Relaxed surfaces of AlHf4N3 (P63/mmc)

Miller indices refer to the conventional cell with roughly a = 3.2 Å, c = 24.8 Å. A slab's termination, or an adsorbate's site, needn't be the most stable one. Unless it was free, the lattice is the bulk crystal's, which may come from another functional.

A (0001) slab with Al beyond the crystal's formula (Al3Hf8N6), relaxed in r2SCAN:
17
Lattice="3.1871 0 0 -1.5935 2.7601 0 0 0 39.7603" pbc="T T F"
Al 1.594 0.92 7.508
Hf 0 0 9.779
N 0 1.84 11.096
Hf 1.594 0.92 12.342
N 0 0 13.687
Hf 0 1.84 15.049
N 1.594 0.92 16.292
Hf 0 0 17.599
Al 0 1.84 19.88
Hf 0 0 22.161
N 1.594 0.92 23.468
Hf 0 1.84 24.712
N 0 0 26.073
Hf 1.594 0.92 27.419
N 0 1.84 28.664
Hf 0 0 29.981
Al 1.594 0.92 32.252

A (0001) slab with Hf4N3 beyond the crystal's formula (Al2Hf12N9), relaxed in r2SCAN:
23
Lattice="3.1871 0 0 -1.5935 2.7601 0 0 0 47.5749" pbc="T T F"
Hf 0 0 7.514
N 0 1.84 8.822
Hf 1.594 0.92 10.045
N 0 0 11.42
Hf 0 1.84 12.764
N 1.594 0.92 13.999
Hf 0 0 15.317
Al 0 1.84 17.597
Hf 0 0 19.88
N 1.594 0.92 21.192
Hf 0 1.84 22.429
N 0 0 23.787
Hf 1.594 0.92 25.146
N 0 1.84 26.383
Hf 0 0 27.695
Al 1.594 0.92 29.978
Hf 0 0 32.258
N 0 1.84 33.576
Hf 1.594 0.92 34.811
N 0 0 36.155
Hf 0 1.84 37.53
N 1.594 0.92 38.753
Hf 0 0 40.061

A (0001) slab with AlHf4N2 beyond the crystal's formula (Al3Hf12N8), relaxed in r2SCAN:
23
Lattice="3.1871 0 0 -1.5935 2.7601 0 0 0 49.421" pbc="T T F"
Hf 0 1.84 7.511
N 1.594 0.92 8.769
Hf 0 0 10.034
Al 0 1.84 12.326
Hf 0 0 14.608
N 1.594 0.92 15.919
Hf 0 1.84 17.157
N 0 0 18.519
Hf 1.594 0.92 19.875
N 0 1.84 21.111
Hf 0 0 22.427
Al 1.594 0.92 24.71
Hf 0 0 26.994
N 0 1.84 28.31
Hf 1.594 0.92 29.546
N 0 0 30.902
Hf 0 1.84 32.264
N 1.594 0.92 33.501
Hf 0 0 34.813
Al 0 1.84 37.095
Hf 0 0 39.387
N 1.594 0.92 40.652
Hf 0 1.84 41.91
